Relaxed structures from a DFT study of these cases:
- N on Si's site near the interface of pseudomorphic Si0.75Ge0.25 on Si(001)
- N on Si's site with added H near the interface of pseudomorphic Si0.75Ge0.25 on Si(001)

They can include metastable forms and reference structures, such as a clean host or a free molecule. Learned potentials proposed many of the starting structures, and made any amorphous part.

A periodic cell (Ge30HSi210, charge -1), relaxed in r2SCAN:
241
Lattice="12.174 0 0 0 12.174 0 0 0 32.9198" pbc="T T T"
Si 7.909 0.599 0.687
Si 11.56 1.855 0.69
Si 3.034 3.034 0.71
Si 6.667 4.288 0.692
Ge 10.341 5.475 0.712
Si 1.828 6.688 0.712
Si 5.464 7.924 0.707
Ge 9.116 9.129 0.72
Ge 0.627 10.31 0.689
Si 4.27 11.566 0.719
Ge 0.01 0.027 2.086
Si 3.657 1.218 2.082
Ge 7.305 2.444 2.082
Si 10.965 3.634 2.104
Si 2.404 4.851 2.062
Si 6.099 6.109 2.059
Si 9.747 7.305 2.123
Si 1.229 8.484 2.11
Si 4.857 9.739 2.089
Si 8.47 10.979 2.088
Ge 4.244 5.498 3.442
Si 7.907 6.708 3.44
Si 1.86 0.611 3.467
Si 5.467 1.799 3.463
Si 9.159 3.03 3.476
Si 0.599 4.276 3.46
Si 11.579 7.895 3.477
Si 3.039 9.138 3.468
Si 6.67 10.353 3.464
Ge 10.305 11.569 3.496
Si 6.087 0.004 4.842
Si 3.609 7.321 4.844
Si 7.295 8.517 4.793
Si 10.972 9.711 4.83
Si 2.464 10.976 4.826
Si 9.719 1.245 4.893
Ge 1.208 2.436 4.869
Ge 4.867 3.628 4.878
Ge 8.53 4.877 4.856
Si 0.003 6.078 4.858
Si 7.887 0.641 6.224
Si 1.82 6.684 6.228
Ge 5.478 7.885 6.207
Ge 9.134 9.081 6.205
Ge 0.618 10.368 6.224
Si 4.26 11.616 6.204
Si 11.533 1.827 6.27
Si 3.029 3.05 6.285
Si 6.705 4.253 6.265
Si 10.38 5.466 6.253
Si 12.172 0.029 7.643
Si 3.655 1.226 7.622
Si 7.303 2.44 7.623
Si 10.957 3.652 7.64
Si 2.428 4.878 7.625
Si 6.08 6.054 7.627
Si 9.722 7.25 7.62
Si 1.208 8.5 7.585
Ge 4.881 9.786 7.601
Ge 8.537 10.977 7.615
Si 1.832 0.63 8.991
Si 5.476 1.855 8.982
Si 9.125 3.032 8.998
Si 0.613 4.267 9.003
Si 4.261 5.446 8.99
Si 7.904 6.651 8.977
Ge 11.555 7.916 9.004
Ge 3.006 9.145 9.001
Si 6.71 10.356 9.002
Si 10.375 11.576 9.024
Ge 6.117 0.027 10.377
Si 9.732 1.214 10.369
Si 1.252 2.454 10.361
Si 4.867 3.646 10.383
Si 8.487 4.846 10.356
Si 0.025 6.077 10.386
Ge 3.659 7.27 10.409
Ge 7.314 8.505 10.378
Si 10.953 9.763 10.411
Si 2.378 10.987 10.375
Ge 11.59 1.799 11.747
Ge 10.321 5.509 11.737
Si 7.951 0.629 11.787
Si 3.045 3.056 11.76
Si 6.688 4.258 11.754
Si 1.809 6.674 11.793
Si 5.498 7.875 11.794
Si 9.137 9.161 11.779
Si 0.607 10.344 11.769
Ge 4.221 11.58 11.763
Si 3.613 1.242 13.148
Si 7.322 2.455 13.127
Si 9.7 7.338 13.141
Si 1.239 8.526 13.125
Ge 10.957 3.66 13.178
Si 2.448 4.866 13.15
Si 6.096 6.064 13.158
Ge 4.88 9.714 13.182
Si 8.53 10.973 13.153
Si 0.011 12.137 13.163
Si 1.829 0.576 14.519
Ge 5.477 1.833 14.525
Si 9.094 3.072 14.537
Si 0.648 4.259 14.524
Si 4.264 5.479 14.527
Si 7.907 6.703 14.527
Ge 11.556 7.946 14.511
Si 6.732 10.36 14.55
Si 10.354 11.558 14.518
Si 3.02 9.108 14.551
Ge 9.721 1.223 15.911
Ge 1.231 2.419 15.92
Si 4.873 3.682 15.922
Si 8.514 4.889 15.906
Ge 0.02 6.073 15.929
Si 3.658 7.297 15.904
Si 7.315 8.525 15.902
Si 10.949 9.773 15.922
Si 2.434 10.945 15.901
Si 6.088 12.156 15.921
Si 7.882 0.597 17.304
Si 11.559 1.83 17.316
Si 3.078 3.055 17.301
Si 6.699 4.276 17.278
Si 10.326 5.465 17.292
Si 1.865 6.704 17.305
Si 5.484 7.921 17.262
Si 9.133 9.131 17.275
Si 0.609 10.361 17.275
Si 4.256 11.559 17.269
Si 3.665 1.214 18.645
Si 7.301 2.444 18.646
Si 6.087 6.1 18.638
Si 9.74 7.305 18.64
Si 1.225 8.534 18.641
Si 4.873 9.741 18.634
Si 8.522 10.949 18.649
Si 0.003 0 18.656
Si 10.95 3.655 18.663
Si 2.446 4.872 18.661
Si 1.834 0.614 20.008
Si 5.483 1.829 20.013
Si 9.125 3.042 20.017
Si 0.611 4.267 20.013
Si 4.271 5.484 20.015
Si 7.91 6.704 20.002
Si 11.569 7.911 19.996
Si 3.051 9.143 20.001
Si 6.697 10.344 20.006
Si 10.347 11.563 20.012
Si 6.102 -0.001 21.366
Si 9.748 1.219 21.377
Si 1.218 2.438 21.369
Si 4.872 3.655 21.377
Si 8.517 4.879 21.363
Si 12.172 6.094 21.369
Si 3.656 7.317 21.363
Si 7.305 8.523 21.373
Si 10.96 9.731 21.363
Si 2.438 10.96 21.369
Si 7.921 0.611 22.738
Si 11.575 1.832 22.739
Si 3.043 3.046 22.736
Si 6.701 4.261 22.734
Si 10.343 5.476 22.724
Si 1.831 6.707 22.72
Si 5.48 7.914 22.733
Si 9.133 9.135 22.732
Si 0.602 10.353 22.723
Si 4.273 11.566 22.72
Si 0.011 0.007 24.097
Si 3.68 1.212 24.084
Si 7.316 2.442 24.102
Si 10.97 3.661 24.098
Si 2.451 4.894 24.084
Si 6.092 6.087 24.095
Si 9.742 7.306 24.086
Si 1.217 8.528 24.084
Si 4.872 9.741 24.09
Si 8.531 10.96 24.101
Si 1.871 0.56 25.422
Si 0.614 4.334 25.424
Si 3.047 9.12 25.449
Si 5.486 1.833 25.457
Si 9.146 3.05 25.457
Si 4.274 5.466 25.456
Si 7.92 6.698 25.452
Si 11.563 7.929 25.451
Si 6.696 10.352 25.453
Si 10.357 11.583 25.46
H 11.827 1.917 25.646
Si 0.962 2.354 26.621
Si 9.745 1.228 26.825
Si 4.829 3.633 26.83
Si 8.512 4.866 26.813
Si 0.003 6.115 26.816
Si 3.652 7.294 26.805
Si 7.305 8.523 26.81
Si 10.95 9.751 26.81
Si 2.45 10.941 26.813
Si 6.074 12.173 26.816
Si 2.923 3.006 28.082
Si 7.901 0.61 28.164
Si 11.528 1.82 28.237
Si 6.674 4.252 28.163
Si 10.347 5.472 28.169
Si 1.831 6.697 28.18
Si 5.476 7.91 28.166
Si 9.129 9.135 28.175
Si 0.609 10.355 28.169
Si 4.253 11.571 28.183
Si 3.631 1.252 29.504
Si 7.286 2.43 29.532
Si 2.438 4.838 29.498
Si 6.072 6.079 29.527
Si 9.731 7.299 29.526
Si 1.222 8.529 29.53
Si 4.872 9.737 29.526
Si 8.513 10.964 29.532
Si 10.948 3.662 29.566
Si 0.003 12.169 29.556
Si 1.837 0.611 30.894
Si 5.454 1.825 30.89
Si 9.107 3.045 30.898
Si 0.623 4.272 30.891
Si 4.238 5.474 30.885
Si 7.897 6.695 30.883
Si 11.563 7.908 30.878
Si 3.052 9.128 30.893
Si 6.69 10.349 30.893
Si 10.344 11.564 30.894
Si 8.483 4.869 32.245
Si 0.021 6.099 32.247
Si 7.272 8.513 32.245
Si 10.945 9.729 32.228
Si 2.476 10.964 32.244
Si 6.08 0.003 32.255
Si 9.736 1.219 32.258
Si 1.217 2.439 32.252
Si 4.849 3.653 32.257
Si 3.647 7.299 32.263

A periodic cell (Ge30HSi210, charge +1), relaxed in HSE06:
241
Lattice="12.174 0 0 0 12.174 0 0 0 32.9198" pbc="T T T"
Si 7.91 0.606 0.697
Si 11.562 1.862 0.703
Si 3.029 3.039 0.725
Si 6.674 4.296 0.701
Ge 10.342 5.484 0.727
Si 1.83 6.697 0.723
Si 5.466 7.934 0.713
Ge 9.117 9.142 0.724
Ge 0.629 10.316 0.702
Si 4.267 11.57 0.723
Ge 0.011 0.033 2.098
Si 3.658 1.22 2.088
Ge 7.307 2.451 2.092
Si 10.967 3.639 2.115
Si 2.4 4.858 2.071
Si 6.102 6.118 2.063
Si 9.749 7.318 2.132
Si 1.23 8.488 2.122
Si 4.854 9.744 2.095
Si 8.467 10.986 2.097
Ge 4.246 5.502 3.446
Si 7.908 6.716 3.444
Si 1.864 0.616 3.476
Si 5.466 1.801 3.469
Si 9.162 3.035 3.485
Si 0.6 4.282 3.47
Si 11.581 7.9 3.486
Si 3.04 9.143 3.476
Si 6.667 10.358 3.468
Ge 10.303 11.574 3.506
Si 6.087 0.007 4.845
Si 3.608 7.324 4.848
Si 7.292 8.522 4.795
Si 10.973 9.713 4.836
Si 2.467 10.98 4.832
Si 9.717 1.25 4.903
Ge 1.208 2.44 4.877
Ge 4.867 3.63 4.885
Ge 8.531 4.884 4.861
Si 0.002 6.083 4.865
Si 7.885 0.645 6.229
Si 1.821 6.685 6.231
Ge 5.478 7.886 6.211
Ge 9.133 9.081 6.208
Ge 0.62 10.372 6.229
Si 4.261 11.621 6.206
Si 11.532 1.829 6.278
Si 3.029 3.053 6.293
Si 6.707 4.255 6.27
Si 10.383 5.467 6.259
Si -0.001 0.032 7.649
Si 3.656 1.228 7.625
Si 7.303 2.442 7.625
Si 10.957 3.653 7.645
Si 2.427 4.881 7.629
Si 6.079 6.053 7.63
Si 9.72 7.249 7.624
Si 1.207 8.5 7.587
Ge 4.881 9.79 7.604
Ge 8.54 10.979 7.618
Si 1.834 0.632 8.993
Si 5.476 1.856 8.983
Si 9.125 3.031 9
Si 0.613 4.267 9.004
Si 4.261 5.444 8.992
Si 7.903 6.647 8.978
Ge 11.554 7.916 9.007
Ge 3.004 9.144 9.004
Si 6.711 10.357 9.005
Si 10.377 11.576 9.028
Ge 6.118 0.029 10.379
Si 9.731 1.213 10.369
Si 1.254 2.454 10.36
Si 4.866 3.645 10.384
Si 8.484 4.842 10.355
Si 0.027 6.076 10.386
Ge 3.659 7.267 10.411
Ge 7.315 8.502 10.378
Si 10.952 9.763 10.414
Si 2.374 10.988 10.375
Ge 11.592 1.794 11.745
Ge 10.319 5.507 11.734
Si 7.953 0.627 11.789
Si 3.045 3.054 11.759
Si 6.687 4.255 11.752
Si 1.809 6.67 11.794
Si 5.5 7.87 11.796
Si 9.137 9.16 11.78
Si 0.607 10.341 11.77
Ge 4.22 11.577 11.762
Si 3.609 1.239 13.145
Si 7.322 2.453 13.124
Si 2.449 4.862 13.148
Si 9.697 7.336 13.139
Si 1.24 8.523 13.122
Ge 10.957 3.657 13.174
Si 6.096 6.058 13.157
Ge 4.88 9.709 13.182
Si 8.53 10.97 13.153
Si 0.011 12.13 13.162
Si 1.828 0.568 14.515
Ge 5.476 1.826 14.521
Si 9.092 3.07 14.534
Si 0.65 4.253 14.519
Si 4.265 5.473 14.523
Si 7.907 6.698 14.523
Ge 11.555 7.943 14.507
Si 3.02 9.1 14.55
Si 6.733 10.355 14.548
Si 10.354 11.551 14.515
Ge 9.717 1.217 15.905
Ge 1.232 2.412 15.914
Si 4.872 3.676 15.915
Si 8.512 4.885 15.902
Ge 0.021 6.068 15.923
Si 3.66 7.289 15.901
Si 7.316 8.518 15.896
Si 10.946 9.768 15.92
Si 2.432 10.937 15.896
Si 6.084 12.148 15.918
Si 7.879 0.589 17.297
Si 11.557 1.823 17.308
Si 3.079 3.049 17.294
Si 6.697 4.267 17.268
Si 10.327 5.459 17.285
Si 1.868 6.694 17.3
Si 5.488 7.911 17.254
Si 9.13 9.123 17.271
Si 0.609 10.352 17.269
Si 4.252 11.55 17.264
Si 3.664 1.207 18.635
Si 7.296 2.435 18.634
Si 6.086 6.086 18.627
Si 9.74 7.297 18.632
Si 1.227 8.525 18.631
Si 4.874 9.729 18.623
Si 8.514 10.941 18.642
Si 0.003 12.167 18.644
Si 10.949 3.648 18.652
Si 2.447 4.863 18.655
Si 1.832 0.607 19.995
Si 5.48 1.821 20.002
Si 9.121 3.035 19.999
Si 0.609 4.259 20
Si 4.272 5.475 20.005
Si 7.912 6.684 19.986
Si 11.572 7.901 19.985
Si 3.056 9.122 19.988
Si 6.691 10.337 19.999
Si 10.346 11.552 19.993
Si 9.738 1.206 21.349
Si 7.29 8.499 21.344
Si 10.96 9.725 21.345
Si 2.46 10.951 21.34
Si 1.221 2.433 21.358
Si 4.871 3.646 21.363
Si 8.517 4.861 21.357
Si 0.004 6.084 21.359
Si 3.656 7.301 21.359
Si 6.088 12.168 21.36
Si 7.918 0.61 22.714
Si 11.557 1.824 22.708
Si 3.042 3.043 22.721
Si 6.695 4.258 22.723
Si 10.348 5.468 22.712
Si 1.831 6.688 22.717
Si 5.477 7.907 22.724
Si 9.129 9.087 22.686
Si 0.636 10.315 22.683
Si 4.265 11.564 22.724
Si 8.472 10.909 24.026
Si 0.067 12.166 24.021
Si 3.65 1.218 24.081
Si 7.291 2.426 24.084
Si 10.97 3.65 24.082
Si 2.439 4.868 24.082
Si 6.083 6.082 24.086
Si 9.738 7.287 24.081
Si 1.229 8.511 24.079
Si 4.87 9.738 24.082
Si 10.453 11.252 25.215
Si 5.466 1.835 25.448
Si 9.102 3.122 25.421
Si 0.616 4.258 25.444
Si 4.258 5.48 25.447
Si 7.903 6.713 25.442
Si 11.581 7.866 25.431
Si 3.047 9.127 25.445
Si 1.834 0.602 25.456
Si 6.687 10.345 25.458
H 10.056 0.294 26.154
Si 6.074 0.01 26.801
Si 1.223 2.44 26.803
Si 4.863 3.659 26.81
Si 8.502 4.911 26.827
Si 0.008 6.067 26.818
Si 3.651 7.305 26.806
Si 7.296 8.525 26.813
Si 10.985 9.657 26.836
Si 2.445 10.952 26.807
Si 9.634 1.533 27.049
Si 7.84 0.62 28.237
Si 11.615 1.88 28.241
Si 3.043 3.05 28.176
Si 6.678 4.272 28.18
Si 10.344 5.491 28.177
Si 1.829 6.704 28.172
Si 5.471 7.915 28.17
Si 9.116 9.136 28.175
Si 0.623 10.357 28.171
Si 4.258 11.571 28.178
Si 3.648 1.226 29.538
Si 2.435 4.881 29.535
Si 6.072 6.095 29.539
Si 9.731 7.313 29.538
Si 1.221 8.529 29.537
Si 4.871 9.74 29.528
Si 8.527 10.963 29.549
Si 12.172 12.172 29.544
Si 7.269 2.467 29.577
Si 10.956 3.699 29.584
Si 1.827 0.615 30.902
Si 5.45 1.838 30.93
Si 9.118 3.051 30.915
Si 0.626 4.289 30.919
Si 4.251 5.488 30.908
Si 7.898 6.704 30.891
Si 11.563 7.919 30.886
Si 3.053 9.133 30.896
Si 6.686 10.354 30.896
Si 10.349 11.582 30.905
Si 10.952 9.741 32.233
Si 2.472 10.966 32.248
Si 6.083 0.002 32.268
Si 9.739 1.228 32.274
Si 1.217 2.444 32.264
Si 4.844 3.668 32.283
Si 8.489 4.88 32.254
Si 0.019 6.117 32.265
Si 3.646 7.313 32.275
Si 7.272 8.522 32.251

A periodic cell (Ge30HSi210, net moment 1 μB), relaxed in HSE06:
241
Lattice="12.174 0 0 0 12.174 0 0 0 32.9198" pbc="T T T"
Si 7.908 0.61 0.691
Si 11.559 1.868 0.698
Si 3.022 3.046 0.728
Si 6.672 4.302 0.697
Ge 10.34 5.49 0.724
Si 1.83 6.706 0.725
Si 5.465 7.939 0.709
Ge 9.117 9.146 0.718
Ge 0.627 10.321 0.697
Si 4.265 11.575 0.72
Ge 0.009 0.038 2.093
Si 3.655 1.225 2.086
Ge 7.305 2.455 2.087
Si 10.965 3.645 2.112
Si 2.395 4.865 2.073
Si 6.101 6.123 2.06
Si 9.748 7.323 2.129
Si 1.23 8.496 2.122
Si 4.852 9.749 2.092
Si 8.466 10.99 2.092
Ge 4.244 5.506 3.444
Si 7.907 6.721 3.442
Si 1.863 0.62 3.474
Si 5.465 1.804 3.467
Si 9.161 3.038 3.482
Si 0.595 4.287 3.47
Si 11.579 7.904 3.484
Si 3.039 9.148 3.476
Si 6.666 10.362 3.465
Ge 10.302 11.578 3.502
Si 6.086 0.011 4.843
Si 3.607 7.328 4.847
Si 7.291 8.525 4.794
Si 10.971 9.717 4.834
Si 2.467 10.985 4.831
Si 9.717 1.253 4.9
Ge 1.206 2.443 4.875
Ge 4.866 3.633 4.882
Ge 8.53 4.887 4.858
Si 0 6.087 4.865
Si 7.885 0.647 6.227
Si 1.82 6.687 6.23
Ge 5.478 7.888 6.21
Ge 9.133 9.083 6.207
Ge 0.619 10.374 6.228
Si 4.261 11.624 6.206
Si 11.531 1.831 6.277
Si 3.028 3.054 6.291
Si 6.706 4.257 6.269
Si 10.381 5.47 6.259
Si 12.172 0.034 7.649
Si 3.656 1.23 7.625
Si 7.303 2.443 7.625
Si 10.957 3.655 7.644
Si 2.427 4.882 7.628
Si 6.078 6.055 7.63
Si 9.719 7.25 7.624
Si 1.207 8.502 7.586
Ge 4.881 9.792 7.603
Ge 8.539 10.981 7.617
Si 1.834 0.632 8.993
Si 5.477 1.857 8.984
Si 9.125 3.031 9
Si 0.614 4.267 9.004
Si 4.261 5.444 8.992
Si 7.902 6.647 8.978
Ge 11.554 7.916 9.007
Ge 3.005 9.145 9.004
Si 6.712 10.357 9.005
Si 10.377 11.577 9.028
Ge 6.118 0.028 10.38
Si 9.732 1.212 10.37
Si 1.255 2.454 10.36
Si 4.867 3.645 10.384
Si 8.485 4.842 10.356
Si 0.028 6.075 10.386
Ge 3.659 7.267 10.411
Ge 7.316 8.502 10.38
Si 10.953 9.763 10.415
Si 2.374 10.987 10.375
Ge 11.593 1.792 11.746
Ge 10.321 5.505 11.735
Si 7.955 0.626 11.79
Si 3.046 3.052 11.759
Si 6.688 4.253 11.754
Si 1.81 6.668 11.795
Si 5.501 7.868 11.797
Si 9.139 9.159 11.781
Si 0.609 10.339 11.771
Ge 4.221 11.574 11.763
Si 3.61 1.236 13.147
Si 7.324 2.45 13.126
Si 2.45 4.859 13.149
Si 9.7 7.334 13.14
Si 1.242 8.52 13.124
Ge 10.958 3.654 13.177
Si 6.098 6.056 13.158
Ge 4.881 9.707 13.185
Si 8.531 10.968 13.155
Si 0.012 12.128 13.165
Si 1.83 0.565 14.518
Ge 5.477 1.821 14.522
Si 9.094 3.066 14.537
Si 0.652 4.249 14.521
Si 4.267 5.47 14.524
Si 7.91 6.693 14.524
Ge 11.557 7.94 14.51
Si 10.356 11.548 14.518
Si 3.021 9.097 14.553
Si 6.736 10.351 14.551
Ge 9.72 1.213 15.91
Ge 1.234 2.408 15.918
Si 4.873 3.671 15.915
Si 8.514 4.88 15.905
Ge 0.024 6.063 15.927
Si 3.663 7.285 15.903
Si 7.321 8.513 15.897
Si 10.948 9.765 15.924
Si 2.434 10.933 15.899
Si 6.087 12.144 15.921
Si 7.881 0.584 17.302
Si 11.56 1.819 17.314
Si 3.082 3.044 17.298
Si 6.699 4.258 17.268
Si 10.329 5.453 17.289
Si 1.871 6.69 17.304
Si 5.494 7.904 17.254
Si 9.133 9.119 17.275
Si 0.611 10.348 17.274
Si 4.255 11.545 17.267
Si 3.667 1.202 18.64
Si 7.3 2.429 18.639
Si 6.087 6.076 18.626
Si 9.743 7.291 18.636
Si 1.229 8.519 18.636
Si 4.882 9.722 18.622
Si 8.518 10.935 18.647
Si 10.951 3.644 18.659
Si 2.449 4.858 18.66
Si 0.005 12.162 18.651
Si 1.837 0.601 20
Si 5.484 1.814 20.008
Si 9.124 3.027 20.008
Si 0.611 4.254 20.007
Si 4.275 5.469 20.01
Si 7.911 6.671 19.984
Si 11.574 7.898 19.99
Si 3.065 9.114 19.984
Si 6.694 10.329 20.002
Si 10.35 11.545 20
Si 7.294 8.486 21.34
Si 2.469 10.939 21.336
Si 9.741 1.199 21.36
Si 1.221 2.425 21.364
Si 4.875 3.641 21.369
Si 8.52 4.856 21.363
Si 0.003 6.08 21.366
Si 3.658 7.296 21.362
Si 10.962 9.72 21.353
Si 6.096 12.162 21.366
Si 7.922 0.602 22.726
Si 11.562 1.815 22.719
Si 3.044 3.037 22.726
Si 6.699 4.253 22.731
Si 10.348 5.463 22.722
Si 1.833 6.686 22.723
Si 5.48 7.905 22.725
Si 9.124 9.082 22.686
Si 0.645 10.314 22.68
Si 4.269 11.56 22.725
Si 8.488 10.894 24.023
Si 0.067 12.144 24.017
Si 3.652 1.212 24.086
Si 7.302 2.425 24.092
Si 10.963 3.641 24.087
Si 2.438 4.862 24.086
Si 6.086 6.083 24.09
Si 9.739 7.288 24.084
Si 1.226 8.511 24.081
Si 4.876 9.736 24.085
Si 10.465 11.225 25.192
Si 5.47 1.835 25.45
Si 9.101 3.127 25.44
Si 0.616 4.243 25.446
Si 4.259 5.479 25.449
Si 7.902 6.725 25.448
Si 11.582 7.862 25.438
Si 3.049 9.126 25.443
Si 1.829 0.598 25.452
Si 6.694 10.358 25.455
H 10.045 0.304 26.136
Si 6.08 0.015 26.806
Si 1.218 2.428 26.807
Si 4.863 3.66 26.813
Si 8.501 4.917 26.821
Si 0.009 6.057 26.813
Si 3.651 7.306 26.806
Si 7.296 8.541 26.812
Si 10.986 9.654 26.82
Si 2.442 10.952 26.806
Si 9.621 1.564 27.075
Si 7.841 0.64 28.241
Si 11.601 1.892 28.243
Si 3.038 3.052 28.174
Si 6.682 4.272 28.179
Si 10.343 5.489 28.175
Si 1.826 6.703 28.169
Si 5.473 7.921 28.167
Si 9.123 9.146 28.17
Si 0.614 10.359 28.166
Si 4.258 11.576 28.174
Si 12.17 0.006 29.534
Si 3.644 1.231 29.539
Si 2.433 4.883 29.535
Si 6.071 6.098 29.534
Si 9.732 7.317 29.529
Si 1.219 8.534 29.529
Si 4.87 9.746 29.525
Si 8.522 10.972 29.539
Si 7.261 2.467 29.58
Si 10.961 3.702 29.583
Si 1.82 0.621 30.897
Si 5.442 1.851 30.935
Si 9.117 3.056 30.907
Si 0.623 4.302 30.924
Si 4.249 5.494 30.906
Si 7.899 6.708 30.885
Si 11.562 7.925 30.881
Si 3.05 9.138 30.891
Si 6.687 10.361 30.891
Si 10.346 11.588 30.895
Si 8.488 4.883 32.248
Si 7.27 8.527 32.245
Si 10.95 9.749 32.225
Si 2.47 10.973 32.243
Si 6.079 0.009 32.264
Si 9.736 1.234 32.269
Si 1.214 2.452 32.261
Si 4.835 3.676 32.288
Si 0.021 6.129 32.267
Si 3.644 7.319 32.272
